Relaxed structures: Fd-3m LaNi2(111) on Fm-3m Al(111)

4 cells of LaNi2(111) on 13 of Al(111), with [01-1] along [3-41]; the film is strained by −1.5% and −1.5% in the plane and +1.7% along its normal. The learned potential PET-MAD placed the film on the substrate, for up to three pairs of terminations. DFT then relaxed up to 6 Å on each side of the interface, with the rest of the substrate held and the rest of the film rigid, and the same atoms of each slab alone.

The interface (78 Al, 24 La and 48 Ni atoms), relaxed in r2SCAN+rVV10:
150
Lattice="-2.8127 9.7434 0 -7.0317 -7.3076 0 0 0 40.32" pbc="T T F"
Al -7.033 -4.069 7.307
Al -4.221 -4.069 7.307
Al -8.44 -1.633 7.307
Al -5.627 -1.633 7.307
Al -2.814 -1.633 7.307
Al -7.033 0.803 7.307
Al -4.221 0.803 7.307
Al -1.408 0.803 7.307
Al -8.44 3.239 7.307
Al -5.627 3.239 7.307
Al -2.814 3.239 7.307
Al -4.221 5.675 7.307
Al -2.814 8.111 7.307
Al -7.03 -5.688 9.626
Al -5.624 -3.252 9.626
Al -7.03 -0.816 9.626
Al -4.217 -0.816 9.626
Al -1.405 -0.816 9.626
Al -8.436 1.62 9.626
Al -5.624 1.62 9.626
Al -2.811 1.62 9.626
Al -7.03 4.056 9.626
Al -4.217 4.056 9.626
Al -1.405 4.056 9.626
Al -5.624 6.492 9.626
Al -2.811 6.492 9.626
Al -5.625 -4.872 11.922
Al -7.032 -2.436 11.922
Al -4.219 -2.436 11.922
Al -8.438 0 11.922
Al -5.625 0 11.922
Al -2.813 0 11.922
Al 0 0 11.922
Al -7.032 2.436 11.922
Al -4.219 2.436 11.922
Al -1.406 2.436 11.922
Al -5.625 4.872 11.922
Al -2.813 4.872 11.922
Al -4.219 7.308 11.922
Al -7.032 -4.06 14.219
Al -4.219 -4.06 14.219
Al -8.438 -1.624 14.219
Al -5.625 -1.624 14.219
Al -2.813 -1.624 14.219
Al -7.032 0.812 14.219
Al -4.219 0.812 14.219
Al -1.406 0.812 14.219
Al -8.438 3.248 14.219
Al -5.625 3.248 14.219
Al -2.813 3.248 14.219
Al -4.219 5.684 14.219
Al -2.813 8.12 14.219
Al -7.103 -5.723 16.431
Al -5.629 -3.162 16.433
Al -6.975 4.024 16.434
Al -8.457 1.678 16.497
Al -1.369 4.04 16.493
Al -5.678 6.462 16.496
Al -2.81 6.508 16.539
Al -4.226 -0.825 16.597
Al -5.65 1.62 16.595
Al -2.815 1.637 16.593
Al -1.415 -0.858 16.669
Al -7.073 -0.79 16.659
Al -4.173 4.103 16.675
Al -5.634 -4.867 18.366
Al -8.769 0.501 18.834
Al -2.21 4.916 18.832
Al -4.468 6.766 18.823
Al -2.905 -0.056 18.889
Al -5.65 0.106 18.895
Al -4.135 2.397 18.887
Al -6.573 -2.487 18.976
Al -0.186 0.429 18.977
Al -5.914 4.517 18.975
Al -4.555 -1.724 20.848
Ni -4.218 0.82 20.844
Al -1.834 1.805 20.842
Al -6.271 2.378 20.844
Ni -8.02 -3.177 20.881
Ni -8.716 1.944 20.888
Ni -5.766 6.116 20.874
La -5.617 -4.866 21.296
La -1.48 -1.3 21.372
La -7.432 -0.511 21.372
La -3.769 4.236 21.374
Ni -3.894 -2.942 22.985
Ni -6.33 -2.48 22.963
Ni -4.593 -0.58 22.989
Ni -0.291 0.622 22.972
Ni -2.811 1.181 22.983
Ni -5.232 1.849 22.986
Ni -7.631 2.421 22.988
Ni -1.115 2.962 22.99
Ni -6.014 4.304 22.968
Ni -1.818 5.388 23.196
Ni -4.256 6.187 23.2
Ni -2.355 7.899 23.201
La -5.617 -4.868 24.512
La -6.936 0.045 24.546
La -2.174 -1.15 24.556
La -3.524 3.569 24.551
Ni -4.92 -2.024 25.143
Ni -1.4 1.619 25.146
Ni -6.315 2.848 25.148
Ni -2.803 6.497 25.222
La -7.714 -2.847 25.696
La -9.133 2.041 25.703
La -5.634 5.677 25.7
La -4.218 0.811 25.765
Ni -7.024 -5.279 27.286
Ni -5.268 -3.456 27.286
Ni -3.508 -1.626 27.286
Ni -5.968 -1.02 27.285
Ni -8.43 -0.408 27.286
Ni -1.752 0.198 27.286
Ni -6.674 1.416 27.286
Ni -2.452 2.634 27.285
Ni -4.914 3.246 27.286
Ni -7.375 3.852 27.285
Ni -3.158 5.07 27.286
Ni -3.859 7.506 27.285
La -7.724 -2.844 28.859
La -4.208 0.81 28.859
La -9.13 2.028 28.859
La -5.615 5.681 28.859
Ni -5.614 -4.872 29.38
Ni -2.098 -1.218 29.38
Ni -7.021 0 29.38
Ni -3.505 3.654 29.38
La -4.909 -2.029 29.943
La -1.393 1.625 29.943
La -6.315 2.842 29.943
La -2.8 6.496 29.943
Ni -6.656 -3.86 31.519
Ni -7.369 -1.4 31.523
Ni -3.14 -0.206 31.519
Ni -5.631 0.409 31.521
Ni -8.062 1.012 31.519
Ni -3.853 2.254 31.523
Ni -8.776 3.472 31.523
Ni -2.115 4.063 31.521
Ni -4.546 4.666 31.519
Ni -7.037 5.281 31.521
Ni -5.26 7.125 31.523
Ni -3.521 8.934 31.521
La -4.921 -2.011 33.073
La -1.405 1.643 33.073
La -6.327 2.861 33.073
La -2.811 6.515 33.073

The strained slab of Fd-3m LaNi2(111) alone (24 La and 48 Ni atoms), relaxed in r2SCAN+rVV10:
72
Lattice="-2.8127 9.7434 0 -7.0317 -7.3076 0 0 0 25.6" pbc="T T F"
La -5.626 -4.851 6.737
La -2.114 -1.202 6.736
La -7.04 0.017 6.735
La -3.52 3.67 6.736
Ni -7.73 -2.826 6.932
Ni -4.214 0.827 6.932
Ni -9.135 2.044 6.932
Ni -5.62 5.699 6.933
Ni -3.89 -3.012 8.736
Ni -6.287 -2.418 8.735
Ni -4.576 -0.637 8.736
Ni -0.374 0.642 8.735
Ni -2.772 1.236 8.735
Ni -5.297 1.86 8.735
Ni -7.694 2.454 8.735
Ni -1.059 3.017 8.736
Ni -5.982 4.235 8.737
Ni -1.782 5.513 8.736
Ni -4.178 6.108 8.736
Ni -2.466 7.889 8.737
La -5.621 -4.869 10.16
La -2.104 -1.214 10.16
La -7.026 0.002 10.159
La -3.511 3.655 10.16
Ni -4.918 -2.032 10.849
Ni -1.402 1.622 10.849
Ni -6.324 2.84 10.849
Ni -2.808 6.494 10.849
La -7.733 -2.849 11.363
La -4.218 0.804 11.363
La -9.138 2.022 11.363
La -5.622 5.676 11.363
Ni -7.025 -5.275 12.944
Ni -5.269 -3.451 12.944
Ni -3.509 -1.621 12.944
Ni -5.97 -1.015 12.943
Ni -8.432 -0.403 12.944
Ni -1.753 0.203 12.944
Ni -6.676 1.421 12.944
Ni -2.454 2.639 12.943
Ni -4.916 3.251 12.944
Ni -7.376 3.857 12.943
Ni -3.16 5.075 12.944
Ni -3.861 7.511 12.943
La -7.726 -2.839 14.517
La -4.21 0.814 14.517
La -9.132 2.032 14.517
La -5.617 5.686 14.517
Ni -5.616 -4.867 15.038
Ni -2.1 -1.213 15.038
Ni -7.022 0.004 15.038
Ni -3.506 3.658 15.038
La -4.911 -2.025 15.601
La -1.395 1.629 15.601
La -6.317 2.847 15.601
La -2.801 6.501 15.601
Ni -6.658 -3.855 17.177
Ni -7.371 -1.396 17.181
Ni -3.142 -0.202 17.177
Ni -5.633 0.413 17.179
Ni -8.064 1.016 17.177
Ni -3.855 2.258 17.181
Ni -8.777 3.476 17.181
Ni -2.117 4.067 17.179
Ni -4.548 4.67 17.177
Ni -7.039 5.285 17.179
Ni -5.261 7.13 17.181
Ni -3.523 8.939 17.179
La -4.922 -2.006 18.731
La -1.407 1.648 18.731
La -6.329 2.866 18.731
La -2.813 6.52 18.731

The interface (78 Al, 24 La and 48 Ni atoms), relaxed in r2SCAN+rVV10:
150
Lattice="-2.8127 9.7434 0 -7.0317 -7.3076 0 0 0 40.32" pbc="T T F"
Al -7.033 -4.069 7.264
Al -4.221 -4.069 7.264
Al -8.44 -1.633 7.264
Al -5.627 -1.633 7.264
Al -2.814 -1.633 7.264
Al -7.033 0.803 7.264
Al -4.221 0.803 7.264
Al -1.408 0.803 7.264
Al -8.44 3.239 7.264
Al -5.627 3.239 7.264
Al -2.814 3.239 7.264
Al -4.221 5.675 7.264
Al -2.814 8.111 7.264
Al -7.03 -5.688 9.583
Al -5.624 -3.252 9.583
Al -7.03 -0.816 9.583
Al -4.217 -0.816 9.583
Al -1.405 -0.816 9.583
Al -8.436 1.62 9.583
Al -5.624 1.62 9.583
Al -2.811 1.62 9.583
Al -7.03 4.056 9.583
Al -4.217 4.056 9.583
Al -1.405 4.056 9.583
Al -5.624 6.492 9.583
Al -2.811 6.492 9.583
Al -5.625 -4.872 11.879
Al -7.032 -2.436 11.879
Al -4.219 -2.436 11.879
Al -8.438 0 11.879
Al -5.625 0 11.879
Al -2.813 0 11.879
Al 0 0 11.879
Al -7.032 2.436 11.879
Al -4.219 2.436 11.879
Al -1.406 2.436 11.879
Al -5.625 4.872 11.879
Al -2.813 4.872 11.879
Al -4.219 7.308 11.879
Al -7.032 -4.06 14.176
Al -4.219 -4.06 14.176
Al -8.438 -1.624 14.176
Al -5.625 -1.624 14.176
Al -2.813 -1.624 14.176
Al -7.032 0.812 14.176
Al -4.219 0.812 14.176
Al -1.406 0.812 14.176
Al -8.438 3.248 14.176
Al -5.625 3.248 14.176
Al -2.813 3.248 14.176
Al -4.219 5.684 14.176
Al -2.813 8.12 14.176
Al -7.129 -0.812 16.371
Al -5.603 1.556 16.358
Al -8.419 1.711 16.362
Al -6.966 -5.589 16.524
Al -5.645 -3.24 16.467
Al -1.404 -0.779 16.463
Al -2.801 1.54 16.517
Al -4.227 4.041 16.46
Al -1.519 4.099 16.51
Al -5.624 6.489 16.471
Al -4.267 -0.862 16.732
Al -6.967 4.047 16.784
Al -2.856 6.568 16.75
Al -7.204 -3.667 18.742
Al -4.351 -2.797 18.846
Al -6.409 -0.736 18.832
Al -0.998 0.807 18.756
Al -8.686 1.093 18.838
Al -5.934 2.159 18.84
Al -3.023 2.943 18.75
Al -5.205 4.969 18.837
Al -4.474 7.658 18.84
La -3.669 0.008 20.402
La -7.98 4.152 20.38
La -2.404 5.676 20.403
Al -1.394 2.481 20.936
Al -6.072 -2.48 20.956
Al -4.63 3.337 20.967
Al -3.325 8.964 20.955
La -7.004 0.843 21.486
Ni -3.943 -2.286 22.539
Ni -5.825 5.078 22.543
Ni -4.24 7.071 22.545
Ni -7.312 -6.014 22.68
Ni -7.954 -3.285 22.686
Ni -2.954 2.116 22.699
Ni -6.351 -1.456 23.018
Ni -8.739 -0.94 23.041
Ni -4.587 0.254 23.045
Ni -9.334 1.434 23.026
Ni -5.344 2.573 23.032
Ni -7.702 3.24 23.036
La -5.578 -4.019 23.889
La -2.096 -0.389 23.897
La -3.516 4.537 23.91
La -7.005 0.844 24.709
Ni -5.605 6.539 24.768
Ni -7.707 -2.033 25.028
Ni -4.155 1.694 25.028
Ni -9.165 2.91 25.022
La -1.386 2.485 25.418
La -4.759 -1.299 25.514
La -6.28 3.872 25.512
La -2.964 7.301 25.513
Ni -5.956 -5.44 27.076
Ni -4.199 -3.611 27.077
Ni -6.657 -3.002 27.077
Ni -2.44 -1.786 27.076
Ni -7.362 -0.568 27.076
Ni -0.683 0.043 27.077
Ni -3.141 0.652 27.077
Ni -5.606 1.261 27.077
Ni -8.063 1.87 27.077
Ni -3.846 3.086 27.076
Ni -2.09 4.915 27.077
Ni -4.547 5.523 27.077
La -4.896 -1.18 28.665
La -1.38 2.474 28.665
La -6.302 3.692 28.665
La -2.786 7.346 28.665
Ni -5.599 -4.021 29.145
Ni -2.084 -0.367 29.145
Ni -7.006 0.851 29.145
Ni -3.49 4.504 29.145
La -7.708 -1.993 29.814
La -4.192 1.66 29.814
La -9.114 2.878 29.814
La -5.598 6.532 29.814
Ni -6.963 -4.414 31.261
Ni -5.259 -2.643 31.267
Ni -3.448 -0.76 31.261
Ni -5.986 -0.134 31.265
Ni -8.37 0.458 31.261
Ni -1.744 1.011 31.267
Ni -6.666 2.229 31.267
Ni -2.47 3.52 31.265
Ni -4.854 4.111 31.261
Ni -7.392 4.738 31.265
Ni -3.15 5.883 31.267
Ni -3.876 8.391 31.265
La -7.714 -1.988 33.145
Ni -4.888 -1.172 33.061
La -4.199 1.666 33.145
Ni -1.372 2.482 33.061
La -9.121 2.884 33.145
Ni -6.294 3.7 33.061
La -5.605 6.538 33.145
Ni -2.778 7.353 33.061

The strained slab of Fd-3m LaNi2(111) alone (24 La and 48 Ni atoms), relaxed in r2SCAN+rVV10:
72
Lattice="-2.8127 9.7434 0 -7.0317 -7.3076 0 0 0 25.6" pbc="T T F"
La -6.109 -3.48 6.82
La -2.572 0.148 6.83
La -7.496 1.396 6.824
La -3.963 5.064 6.823
Ni -7.433 -5.765 8.447
Ni -8.171 -3.31 8.434
Ni -3.917 -2.112 8.447
Ni -6.399 -1.469 8.433
Ni -8.838 -0.892 8.444
Ni -4.654 0.342 8.437
Ni -9.578 1.561 8.435
Ni -2.882 2.181 8.434
Ni -5.322 2.761 8.447
Ni -7.805 3.401 8.432
Ni -6.055 5.212 8.433
Ni -4.291 7.061 8.436
La -5.601 -4.01 9.979
La -2.091 -0.35 9.993
La -7.013 0.861 9.984
La -3.5 4.511 9.983
Ni -7.71 -1.977 10.571
Ni -4.194 1.678 10.571
Ni -9.117 2.895 10.571
Ni -5.6 6.549 10.571
La -4.89 -1.166 11.128
La -1.366 2.495 11.127
La -6.296 3.705 11.128
La -2.779 7.358 11.126
Ni -5.955 -5.433 12.685
Ni -4.199 -3.604 12.686
Ni -6.656 -2.995 12.686
Ni -2.439 -1.779 12.685
Ni -7.362 -0.561 12.685
Ni -0.683 0.05 12.686
Ni -3.14 0.659 12.686
Ni -5.605 1.268 12.686
Ni -8.063 1.877 12.686
Ni -3.846 3.093 12.685
Ni -2.089 4.922 12.686
Ni -4.547 5.531 12.686
La -4.895 -1.172 14.274
La -1.38 2.481 14.274
La -6.302 3.699 14.274
La -2.786 7.353 14.274
Ni -5.599 -4.014 14.755
Ni -2.083 -0.36 14.755
Ni -7.005 0.858 14.755
Ni -3.489 4.512 14.755
La -7.707 -1.986 15.423
La -4.191 1.668 15.423
La -9.114 2.886 15.423
La -5.598 6.539 15.423
Ni -6.963 -4.407 16.871
Ni -5.259 -2.635 16.876
Ni -3.447 -0.753 16.871
Ni -5.985 -0.127 16.874
Ni -8.369 0.465 16.871
Ni -1.743 1.018 16.876
Ni -6.665 2.236 16.876
Ni -2.469 3.527 16.874
Ni -4.853 4.119 16.871
Ni -7.392 4.745 16.874
Ni -3.149 5.89 16.876
Ni -3.876 8.399 16.874
Ni -4.887 -1.165 18.67
Ni -1.371 2.489 18.67
Ni -6.294 3.707 18.67
Ni -2.778 7.361 18.67
La -7.714 -1.98 18.754
La -4.198 1.673 18.754
La -9.12 2.891 18.754
La -5.604 6.545 18.754
